Relaxed structures: P42/mbc PdSe(001) on F-43m GaAs(100)

1 cell of PdSe(001) on 8 of GaAs(100), with [010] along [001]; the film is strained by −3.0% and −3.0% in the plane and +3.8% along its normal. The learned potential PET-MAD placed the film on the substrate, for up to three pairs of terminations. DFT then relaxed up to 6 Å on each side of the interface, with the rest of the substrate held and the rest of the film rigid, and the same atoms of each slab alone.

The interface (64 As, 64 Ga, 84 Pd and 84 Se atoms), relaxed in r2SCAN+rVV10:
296
Lattice="7.9899 7.9899 0 -7.9899 7.9899 0 0 0 60.48" pbc="T T F"
Ga 0.001 -0.001 7.002
Ga -3.994 3.994 7.002
Ga 3.996 3.994 7.002
Ga 0.001 7.989 7.002
As -0.006 2.286 7.097
As -0.003 5.703 7.097
As -4.001 6.281 7.097
As 3.989 6.281 7.097
As -3.998 9.698 7.097
As 3.992 9.698 7.097
As -0.006 10.276 7.097
As -0.003 13.692 7.097
Ga 1.994 1.995 8.605
Ga -2.001 5.99 8.605
Ga 1.993 5.991 8.604
Ga 5.989 5.99 8.605
Ga -2.002 9.986 8.604
Ga 1.994 9.985 8.605
Ga 5.987 9.986 8.604
Ga 1.993 13.981 8.604
As -2 3.992 10.052
As 1.999 3.991 10.051
As -5.995 7.987 10.052
As -1.996 7.986 10.051
As 1.995 7.987 10.052
As 5.994 7.986 10.051
As -2 11.982 10.052
As 1.999 11.981 10.051
Ga 0 0 11.46
Ga -3.995 3.995 11.46
Ga 0 3.995 11.46
Ga 3.995 3.995 11.46
Ga -3.995 7.99 11.46
Ga 0 7.99 11.46
Ga 3.995 7.99 11.46
Ga 0 11.985 11.46
As 0 1.998 12.872
As -3.995 5.992 12.872
As 0 5.992 12.872
As 3.995 5.992 12.872
As -3.995 9.987 12.872
As 0 9.987 12.872
As 3.995 9.987 12.872
As 0 13.982 12.872
Ga -1.998 1.998 14.285
Ga 1.997 1.997 14.285
Ga -5.992 5.992 14.285
Ga -1.998 5.992 14.285
Ga 1.998 5.992 14.285
Ga 5.992 5.992 14.285
Ga -1.997 9.987 14.285
Ga 1.998 9.987 14.285
As -1.998 3.995 15.697
As 1.998 3.995 15.697
As -5.992 7.99 15.697
As -1.998 7.99 15.697
As 1.997 7.99 15.697
As 5.992 7.99 15.697
As -1.998 11.985 15.697
As 1.997 11.985 15.697
Ga 0 0 17.109
Ga -3.995 3.995 17.109
Ga 0 3.995 17.109
Ga 3.995 3.995 17.109
Ga -3.995 7.99 17.109
Ga 0 7.99 17.109
Ga 3.995 7.99 17.109
Ga 0 11.985 17.109
As 0 1.998 18.522
As -3.995 5.992 18.522
As 0 5.992 18.522
As 3.995 5.992 18.522
As -3.995 9.987 18.522
As 0 9.987 18.522
As 3.995 9.987 18.522
As 0 13.982 18.522
Ga -1.998 1.998 19.934
Ga 1.997 1.997 19.934
Ga -5.992 5.992 19.934
Ga -1.998 5.992 19.934
Ga 1.998 5.992 19.934
Ga 5.992 5.992 19.934
Ga -1.997 9.987 19.934
Ga 1.998 9.987 19.934
As -1.998 3.995 21.347
As 1.998 3.995 21.347
As -5.992 7.99 21.347
As -1.998 7.99 21.347
As 1.997 7.99 21.347
As 5.992 7.99 21.347
As -1.998 11.985 21.347
As 1.997 11.985 21.347
Ga -0.021 4.053 22.743
Ga -4.006 7.986 22.74
Ga -0.004 11.934 22.723
Ga -3.977 3.978 22.789
Ga 4.003 4.012 22.756
Ga 0.014 7.97 22.762
Ga 4.014 8.009 22.776
Ga 7.973 7.983 22.782
As -0.1 2.064 24.119
As -4.033 9.989 24.129
As 0.052 9.973 24.148
As -0.007 13.894 24.136
As -4.002 6.008 24.162
As -0.016 6.003 24.211
As 4.05 6.005 24.19
As 4.067 9.975 24.243
Ga 1.896 2.042 25.464
Ga -1.994 9.855 25.454
Ga 2.037 6.024 25.577
Ga -2.053 6.164 25.63
Ga 2.05 9.963 25.612
Ga -1.955 13.809 25.642
Ga 1.987 13.918 25.559
Ga -1.957 2.056 25.783
As 7.089 7.867 26.847
As -6.348 8 26.814
As 2.154 3.97 26.988
As 1.704 7.984 26.996
As -1.991 11.709 27.041
As -2.042 4.2 27.068
As 2.177 11.975 27.054
As -2.066 8.113 27.167
Ga 3.952 7.82 27.772
Ga -4.298 8.815 28.085
Pd 5.607 6.057 28.228
Ga 0.106 4.537 28.306
Ga 0.132 11.581 28.334
Pd 5.89 9.2 28.382
Pd -3.939 11.368 28.517
Pd -3.928 4.515 28.616
Se 0.625 6.559 29.943
Pd -1.167 8.217 29.874
Se 4.176 10.134 29.943
Se -2.867 6.403 29.959
Pd 2.535 8.275 30.001
Se 0.665 9.853 30.057
Se -0.837 13.045 30.054
Se 2.449 3.977 30.26
Se -5.453 8.43 30.255
Se 7.282 8.447 30.308
Se 4.301 6.651 30.416
Se -2.651 10.185 30.36
Pd 0.912 14.636 30.362
Se -0.921 3.795 30.54
Se 2.507 12.874 30.496
Pd 0.891 2.213 30.58
Pd -0.013 5.419 32.02
Pd 5.788 7.747 32.042
Pd -4.099 9.167 32.05
Pd 1.451 11.255 31.976
Pd -1.707 11.745 32.033
Pd -2.616 2.912 32.065
Pd 3.495 5.053 32.129
Pd -3.882 5.706 32.097
Se -0.968 3.872 33.678
Se 4.303 6.708 33.703
Se -2.621 10.166 33.686
Se 2.472 12.808 33.654
Pd 0.812 2.228 33.797
Se 0.784 6.794 33.84
Se -5.573 8.403 33.816
Pd 0.819 14.557 33.804
Pd -1.031 8.376 33.91
Pd 2.597 8.385 33.89
Se 7.234 8.394 33.856
Se 0.773 9.946 33.87
Se 2.548 3.887 34.072
Se -2.703 6.647 34.067
Se 4.266 10.097 34.088
Se -0.922 12.921 34.061
Pd -1.816 5.057 35.678
Pd 1.517 5.397 35.677
Pd 5.437 5.794 35.678
Pd -4.212 7.696 35.675
Pd 5.82 9.1 35.678
Pd -3.834 10.997 35.678
Pd 0.081 11.387 35.678
Pd 3.419 11.729 35.68
Se 2.543 3.88 37.3
Se -2.696 6.672 37.301
Se 4.297 10.117 37.305
Se -0.943 12.908 37.3
Pd 0.81 2.224 37.509
Se 0.796 6.814 37.49
Se -5.612 8.385 37.507
Pd -1.019 8.4 37.493
Pd 2.623 8.387 37.494
Se 7.211 8.402 37.51
Se 0.807 9.974 37.489
Pd 0.792 14.561 37.504
Se -0.922 3.901 37.697
Se 4.277 6.654 37.703
Se -2.675 10.134 37.701
Se 2.523 12.888 37.698
Pd -2.536 3.024 39.323
Pd 3.408 5.039 39.325
Pd 0.1 5.419 39.323
Pd -3.855 5.777 39.322
Pd 5.794 7.684 39.324
Pd -4.198 9.111 39.321
Pd 1.501 11.366 39.324
Pd -1.804 11.746 39.325
Se -0.922 3.9 40.949
Se 4.276 6.655 40.947
Se -2.679 10.134 40.946
Se 2.524 12.888 40.951
Pd 0.808 2.225 41.138
Se -5.612 8.387 41.138
Se 7.211 8.4 41.139
Pd 0.793 14.562 41.142
Se 0.794 6.814 41.156
Pd -1.021 8.402 41.154
Pd 2.621 8.388 41.151
Se 0.806 9.974 41.156
Se 2.543 3.878 41.347
Se -2.695 6.669 41.344
Se 4.296 10.117 41.343
Se -0.943 12.908 41.349
Pd -1.816 5.057 42.971
Pd 1.517 5.397 42.97
Pd 5.437 5.794 42.971
Pd -4.212 7.696 42.968
Pd 5.82 9.1 42.971
Pd -3.834 10.997 42.971
Pd 0.081 11.387 42.971
Pd 3.419 11.729 42.972
Se 2.543 3.88 44.593
Se -2.696 6.672 44.594
Se 4.297 10.117 44.597
Se -0.943 12.908 44.593
Pd 0.81 2.224 44.801
Se 0.796 6.814 44.783
Se -5.612 8.385 44.799
Pd -1.019 8.4 44.786
Pd 2.623 8.387 44.787
Se 7.211 8.402 44.803
Se 0.807 9.974 44.782
Pd 0.792 14.561 44.797
Se -0.922 3.901 44.989
Se 4.277 6.654 44.996
Se -2.675 10.134 44.994
Se 2.523 12.888 44.991
Pd -2.536 3.024 46.616
Pd 3.408 5.039 46.618
Pd 0.1 5.419 46.616
Pd -3.855 5.777 46.615
Pd 5.794 7.684 46.617
Pd -4.198 9.111 46.614
Pd 1.501 11.366 46.617
Pd -1.804 11.746 46.618
Se -0.913 3.887 48.206
Se 4.289 6.649 48.238
Se -2.693 10.14 48.239
Se 2.512 12.904 48.207
Pd 0.807 2.239 48.419
Se -5.629 8.396 48.389
Pd -1.033 8.403 48.427
Pd 2.629 8.386 48.425
Se 7.226 8.393 48.395
Pd 0.789 14.55 48.421
Se 0.789 6.825 48.456
Se 0.809 9.964 48.455
Se -2.683 6.645 48.594
Se 4.28 10.144 48.59
Se 2.516 3.926 48.668
Se -0.917 12.861 48.671
Pd -1.756 5.006 50.202
Pd -4.242 7.677 50.183
Pd 5.827 9.108 50.186
Pd 3.341 11.772 50.203
Pd 1.484 5.456 50.317
Pd 5.439 5.768 50.262
Pd -3.855 11.005 50.265
Pd 0.102 11.323 50.32
Se -2.656 6.688 51.745
Se 4.213 10.064 51.735
Se 2.596 3.958 51.925
Se -1.031 12.803 51.932
Pd 0.815 2.328 52.038
Se -5.703 8.37 52.033
Pd 0.743 14.443 52.04
Pd 2.597 8.283 52.071
Se 7.257 8.4 52.056
Pd -1.04 8.465 52.087
Se -0.787 4.085 52.302
Se 4.173 6.411 52.293
Se 0.724 6.757 52.274
Se 0.834 9.992 52.265
Se -2.611 10.342 52.306
Se 2.346 12.684 52.292
Pd -3.646 8.394 53.245
Pd 5.189 8.365 53.251
Pd -2.636 3.175 53.488
Pd -3.798 5.589 53.496

The strained slab of P42/mbc PdSe(001) alone (84 Pd and 84 Se atoms), relaxed in r2SCAN+rVV10:
168
Lattice="7.9899 7.9899 0 -7.9899 7.9899 0 0 0 38.4" pbc="T T F"
Pd -1.225 1.753 7.007
Pd 6.529 6.931 7.079
Pd -2.97 4.354 7.491
Se -5.065 8.165 7.587
Pd -3.05 12.491 7.615
Se 2.542 4.161 7.754
Se 0.843 9.897 7.76
Se -0.561 12.716 7.789
Se 0.818 6.865 7.864
Se 4.56 9.985 7.884
Se -2.828 6.787 7.958
Pd 2.692 8.408 8.041
Pd 1.203 14.448 7.962
Pd -1.001 8.401 8.218
Se -2.648 10.185 8.209
Se 2.714 12.601 8.165
Se -0.63 3.876 8.258
Pd 1.346 2.204 8.435
Se 4.394 6.752 8.35
Se -0.176 0.305 8.608
Pd -4.296 9.194 9.709
Pd 0.267 5.525 9.844
Pd 1.557 11.149 9.754
Pd -2.286 2.911 9.929
Pd 3.297 5.173 9.893
Pd -3.916 5.744 9.921
Pd -1.558 11.645 9.889
Pd 5.948 7.626 10.05
Se -2.74 10.12 11.407
Se 2.48 12.751 11.45
Se -0.787 3.962 11.508
Se 4.268 6.703 11.554
Se -5.566 8.358 11.62
Pd -1.077 8.373 11.637
Pd 0.873 2.218 11.694
Se 0.815 6.88 11.737
Pd 2.633 8.457 11.715
Se 0.744 9.956 11.676
Se 7.316 8.361 11.848
Pd 0.853 14.499 11.755
Se 2.565 3.899 11.898
Se -2.724 6.634 11.888
Se 4.358 10.154 11.877
Se -0.919 12.892 11.91
Pd -1.81 5.055 13.514
Pd 1.523 5.396 13.513
Pd 5.442 5.792 13.514
Pd -4.207 7.694 13.511
Pd 5.826 9.099 13.514
Pd -3.828 10.995 13.514
Pd 0.087 11.385 13.514
Pd 3.425 11.728 13.515
Se 2.549 3.878 15.136
Se -2.69 6.67 15.137
Se 4.303 10.115 15.14
Se -0.938 12.906 15.136
Pd 0.816 2.223 15.344
Se 0.802 6.813 15.326
Se -5.606 8.383 15.342
Pd -1.013 8.398 15.329
Pd 2.629 8.386 15.33
Se 7.217 8.401 15.346
Se 0.813 9.972 15.325
Pd 0.798 14.56 15.34
Se -0.916 3.899 15.532
Se 4.283 6.652 15.538
Se -2.67 10.133 15.537
Se 2.528 12.886 15.534
Pd -2.53 3.023 17.159
Pd 3.414 5.037 17.161
Pd 0.105 5.418 17.159
Pd -3.849 5.776 17.157
Pd 5.8 7.682 17.16
Pd -4.192 9.109 17.157
Pd 1.507 11.364 17.16
Pd -1.798 11.745 17.161
Se -0.916 3.898 18.784
Se 4.282 6.653 18.783
Se -2.673 10.132 18.782
Se 2.53 12.887 18.787
Pd 0.814 2.223 18.974
Se 0.8 6.812 18.992
Se -5.606 8.385 18.974
Pd -1.015 8.4 18.989
Pd 2.626 8.387 18.987
Se 7.216 8.399 18.974
Se 0.812 9.972 18.992
Pd 0.798 14.56 18.978
Se 2.549 3.876 19.183
Se -2.689 6.667 19.18
Se 4.302 10.116 19.179
Se -0.937 12.907 19.184
Pd -1.81 5.055 20.807
Pd 1.523 5.396 20.806
Pd 5.442 5.792 20.807
Pd -4.207 7.694 20.804
Pd 5.826 9.099 20.806
Pd -3.828 10.995 20.807
Pd 0.087 11.385 20.807
Pd 3.425 11.728 20.808
Se 2.549 3.878 22.429
Se -2.69 6.67 22.43
Se 4.303 10.115 22.433
Se -0.938 12.906 22.428
Pd 0.816 2.223 22.637
Se 0.802 6.813 22.619
Se -5.606 8.383 22.635
Pd -1.013 8.398 22.622
Pd 2.629 8.386 22.622
Se 7.217 8.401 22.639
Se 0.813 9.972 22.618
Pd 0.798 14.56 22.633
Se -0.916 3.899 22.825
Se 4.283 6.652 22.831
Se -2.67 10.133 22.829
Se 2.528 12.886 22.826
Pd -4.192 9.109 24.45
Pd -2.53 3.023 24.452
Pd 3.414 5.037 24.453
Pd 0.105 5.418 24.451
Pd -3.849 5.776 24.45
Pd 5.8 7.682 24.452
Pd 1.507 11.364 24.453
Pd -1.798 11.745 24.454
Se -0.907 3.885 26.042
Se 2.517 12.902 26.042
Se 4.294 6.647 26.074
Se -2.688 10.138 26.075
Se -5.624 8.395 26.224
Se 7.231 8.392 26.231
Pd 0.812 2.237 26.255
Se 0.794 6.824 26.292
Pd -1.027 8.402 26.263
Pd 2.634 8.384 26.261
Se 0.814 9.963 26.29
Pd 0.795 14.548 26.257
Se -2.677 6.643 26.429
Se 4.286 10.142 26.426
Se 2.522 3.924 26.503
Se -0.912 12.859 26.507
Pd -1.751 5.004 28.038
Pd -4.237 7.675 28.019
Pd 5.833 9.107 28.022
Pd 3.346 11.77 28.038
Pd 5.445 5.766 28.097
Pd -3.85 11.004 28.101
Pd 1.49 5.454 28.153
Pd 0.108 11.322 28.156
Se -2.651 6.686 29.581
Se 4.219 10.062 29.571
Se 2.602 3.956 29.761
Se -1.025 12.801 29.768
Pd 0.821 2.326 29.874
Pd 2.602 8.282 29.907
Se -5.697 8.368 29.869
Se 7.263 8.399 29.892
Pd -1.035 8.464 29.923
Pd 0.749 14.441 29.876
Se -0.781 4.083 30.138
Se 4.179 6.41 30.129
Se 0.73 6.755 30.11
Se 0.839 9.99 30.101
Se -2.605 10.34 30.142
Se 2.351 12.682 30.128
Pd -3.64 8.393 31.081
Pd 5.194 8.363 31.087
Pd -2.631 3.173 31.324
Pd -3.792 5.588 31.332

The interface (64 As, 64 Ga, 84 Pd and 84 Se atoms), relaxed in r2SCAN+rVV10:
296
Lattice="7.9899 7.9899 0 -7.9899 7.9899 0 0 0 64" pbc="T T F"
As 0.002 5.972 7.757
As -3.993 9.967 7.757
As 3.997 9.967 7.757
As 0.002 13.962 7.757
Ga -1.498 5.989 9.542
Ga 1.494 5.989 9.549
Ga -5.493 9.984 9.542
Ga -2.501 9.984 9.549
Ga 2.497 9.984 9.542
Ga 5.489 9.984 9.549
Ga -1.498 13.979 9.542
Ga 1.494 13.979 9.549
As -1.999 3.994 10.869
As 1.998 3.991 10.87
As -5.993 7.989 10.869
As -1.997 7.986 10.87
As 1.996 7.989 10.869
As 5.993 7.986 10.87
As -1.998 11.984 10.869
As 1.998 11.981 10.87
Ga 0 0.022 12.302
Ga -3.995 4.017 12.302
Ga -0.001 3.974 12.301
Ga 3.995 4.017 12.302
Ga -3.996 7.969 12.301
Ga 0 8.012 12.302
Ga 3.994 7.969 12.301
Ga -0.001 11.964 12.301
As 0 1.998 13.717
As -3.995 5.992 13.717
As 0 5.992 13.717
As 3.995 5.992 13.717
As -3.995 9.987 13.717
As 0 9.987 13.717
As 3.995 9.987 13.717
As 0 13.982 13.717
Ga -1.998 1.998 15.129
Ga 1.997 1.997 15.129
Ga -5.992 5.992 15.129
Ga -1.998 5.992 15.129
Ga 1.998 5.992 15.129
Ga 5.992 5.992 15.129
Ga -1.997 9.987 15.129
Ga 1.998 9.987 15.129
As -1.998 3.995 16.541
As 1.998 3.995 16.541
As -5.992 7.99 16.541
As -1.998 7.99 16.541
As 1.997 7.99 16.541
As 5.992 7.99 16.541
As -1.998 11.985 16.541
As 1.997 11.985 16.541
Ga 0 0 17.954
Ga -3.995 3.995 17.954
Ga 0 3.995 17.954
Ga 3.995 3.995 17.954
Ga -3.995 7.99 17.954
Ga 0 7.99 17.954
Ga 3.995 7.99 17.954
Ga 0 11.985 17.954
As 0 1.998 19.366
As -3.995 5.992 19.366
As 0 5.992 19.366
As 3.995 5.992 19.366
As -3.995 9.987 19.366
As 0 9.987 19.366
As 3.995 9.987 19.366
As 0 13.982 19.366
Ga -1.998 1.998 20.779
Ga 1.997 1.997 20.779
Ga -5.992 5.992 20.779
Ga -1.998 5.992 20.779
Ga 1.998 5.992 20.779
Ga 5.992 5.992 20.779
Ga -1.997 9.987 20.779
Ga 1.998 9.987 20.779
As -1.998 3.995 22.191
As 1.998 3.995 22.191
As -5.992 7.99 22.191
As -1.998 7.99 22.191
As 1.997 7.99 22.191
As 5.992 7.99 22.191
As -1.998 11.985 22.191
As 1.997 11.985 22.191
Ga 0 0 23.604
Ga -3.995 3.995 23.604
Ga 0 3.995 23.604
Ga 3.995 3.995 23.604
Ga -3.995 7.99 23.604
Ga 0 7.99 23.604
Ga 3.995 7.99 23.604
Ga 0 11.985 23.604
As -0.003 2.016 25.02
As -4.02 5.969 25.004
As 0.088 5.975 25.013
As 3.964 5.984 25.01
As -4.039 9.993 25
As 0.059 9.999 25.017
As 3.937 9.989 25.042
As 0.047 13.974 25.008
Ga -1.96 5.964 26.294
Ga 5.992 6.02 26.34
Ga -1.988 10.105 26.304
Ga -2.035 2.037 26.395
Ga 1.984 2.023 26.482
Ga 2.019 13.878 26.507
Ga 2.037 5.844 26.551
Ga 1.989 10.034 26.581
As -2.073 8.029 27.567
As -1.929 12.052 27.73
As -1.878 4.04 27.787
As -6.242 7.955 27.813
As 5.998 8.013 27.767
As 1.907 7.907 27.91
As 2.192 3.874 28.131
As 2.042 11.989 28.148
Ga -4.128 7.789 28.839
Ga 4.012 7.689 29.107
Ga -0.226 7.949 29.133
Ga 0.053 3.232 29.186
Ga -3.739 4.289 29.418
Ga -0.153 12.318 29.445
Ga -0.17 15.725 29.483
Ga -3.573 11.817 29.576
As 0.279 9.914 30.536
As -3.444 6.493 30.674
As 4.667 6.071 30.774
Pd -0.201 1.635 31.021
As -1.756 3.6 31.031
Pd -1.569 8.149 31.143
Pd -0.795 13.956 31.154
Pd -1.768 11.094 31.273
Se 1.324 13.158 32.341
Se -6.5 8.718 32.614
Pd -4.919 6.836 32.711
Se 3.113 7.14 32.674
Pd 1.267 8.806 32.733
Se 3.134 10.426 32.711
Se -0.221 6.851 32.751
Se -3.293 8.722 33.016
Pd -4.929 10.545 33.011
Se -3.17 12.176 32.985
Se -1.428 2.408 33.1
Se 1.358 4.277 33.067
Se -3.162 5.23 33.233
Pd 4.825 8.751 33.194
Se 6.586 7.038 33.312
Se -0.378 10.525 33.298
Pd 2.523 5.761 34.626
Pd -1.541 6.224 34.747
Pd -7.677 8.007 34.686
Pd 3.754 11.694 34.737
Pd 0.635 12.181 34.706
Pd -0.103 3.445 34.844
Pd -1.829 9.405 34.836
Pd -2.158 13.378 34.876
Se 1.561 4.312 36.364
Se -3.094 5.219 36.375
Se 6.771 7.071 36.386
Se -0.221 10.5 36.374
Se 3.256 7.155 36.509
Se -6.326 8.774 36.538
Pd 5.068 8.77 36.547
Pd -4.782 6.925 36.632
Se -3.222 8.741 36.649
Pd 1.41 8.73 36.606
Se 3.209 10.3 36.603
Pd -4.749 10.591 36.598
Se -1.251 2.513 36.808
Se -0.277 7.015 36.761
Se -3.008 12.222 36.835
Se 1.484 13.265 36.776
Pd 0.288 1.492 38.398
Pd -2.113 4.121 38.399
Pd 0.641 5.439 38.398
Pd 3.975 5.779 38.397
Pd -1.755 8.077 38.395
Pd -1.376 11.378 38.398
Pd 2.539 11.768 38.398
Pd -0.096 14.165 38.398
Se -1.235 2.508 40.024
Se -0.238 7.053 40.021
Se -2.989 12.251 40.02
Se 1.514 13.289 40.02
Pd -4.74 6.953 40.224
Se 3.254 7.196 40.21
Se -6.311 8.784 40.23
Se -3.154 8.766 40.226
Pd 1.439 8.781 40.213
Pd 5.081 8.769 40.214
Se 3.265 10.356 40.209
Pd -4.722 10.596 40.228
Se 1.536 4.282 40.416
Se -3.01 5.28 40.417
Se 6.735 7.035 40.423
Se -0.218 10.516 40.421
Pd -0.078 3.406 42.043
Pd 2.557 5.801 42.043
Pd -1.397 6.159 42.041
Pd -7.728 8.065 42.044
Pd -1.74 9.492 42.041
Pd 3.959 11.747 42.044
Pd 0.654 12.128 42.045
Pd -2.124 13.41 42.045
Se 1.536 4.281 43.668
Se -3.008 5.28 43.671
Se 6.734 7.036 43.667
Se -0.221 10.515 43.666
Pd -4.74 6.953 43.862
Se 3.252 7.196 43.876
Se -6.311 8.782 43.858
Se -3.154 8.768 43.858
Pd 1.437 8.783 43.873
Pd 5.078 8.77 43.871
Se 3.264 10.355 43.876
Pd -4.724 10.596 43.858
Se -1.236 2.509 44.063
Se -0.237 7.05 44.064
Se -2.989 12.249 44.067
Se 1.515 13.29 44.068
Pd 0.288 1.492 45.69
Pd -2.113 4.121 45.692
Pd 0.641 5.439 45.691
Pd 3.975 5.779 45.69
Pd -1.755 8.077 45.688
Pd -1.376 11.378 45.691
Pd 2.539 11.768 45.691
Pd -0.096 14.165 45.691
Se -1.235 2.508 47.317
Se -0.238 7.053 47.314
Se -2.989 12.251 47.313
Se 1.514 13.289 47.312
Pd -4.74 6.953 47.517
Se 3.254 7.196 47.503
Se -6.311 8.784 47.523
Se -3.154 8.766 47.519
Pd 1.439 8.781 47.506
Pd 5.081 8.769 47.507
Se 3.265 10.356 47.502
Pd -4.722 10.596 47.521
Se 1.536 4.282 47.709
Se -3.01 5.28 47.71
Se 6.735 7.035 47.715
Se -0.218 10.516 47.714
Pd -0.078 3.406 49.336
Pd 2.557 5.801 49.336
Pd -1.397 6.159 49.334
Pd -7.728 8.065 49.336
Pd -1.74 9.492 49.334
Pd 3.959 11.747 49.337
Pd 0.654 12.128 49.338
Pd -2.124 13.41 49.337
Se 1.545 4.269 50.926
Se -3.021 5.295 50.926
Se 6.746 7.03 50.958
Se -0.236 10.521 50.959
Pd -4.743 6.941 51.141
Se -6.296 8.775 51.115
Se -3.172 8.778 51.108
Pd 1.424 8.785 51.147
Pd 5.086 8.767 51.145
Pd -4.726 10.61 51.139
Se 3.246 7.207 51.176
Se 3.266 10.346 51.174
Se -1.252 2.536 51.31
Se -0.225 7.027 51.313
Se -3.016 12.297 51.387
Se 1.54 13.242 51.391
Pd 0.295 1.5 52.906
Pd -2.192 4.163 52.922
Pd 0.701 5.388 52.922
Pd -1.785 8.059 52.903
Pd 3.941 5.837 53.037
Pd -1.398 11.387 52.985
Pd 2.56 11.705 53.04
Pd -0.093 14.139 52.981
Se -1.319 2.456 54.455
Se -0.199 7.069 54.465
Se -2.936 12.329 54.645
Se 1.427 13.184 54.652
Pd -4.789 6.835 54.76
Pd 5.054 8.665 54.791
Se -6.265 8.782 54.776
Se -3.245 8.752 54.753
Pd 1.417 8.847 54.807
Pd -4.717 10.699 54.758
Se 1.671 4.466 55.022
Se -3.186 5.075 55.012
Se 6.631 6.793 55.013
Se 3.182 7.138 54.993
Se 3.291 10.373 54.985
Se -0.153 10.723 55.026
Pd -0.344 0.756 55.971
Pd -1.188 8.776 55.965
Pd -0.179 3.556 56.208
Pd -1.34 5.971 56.216
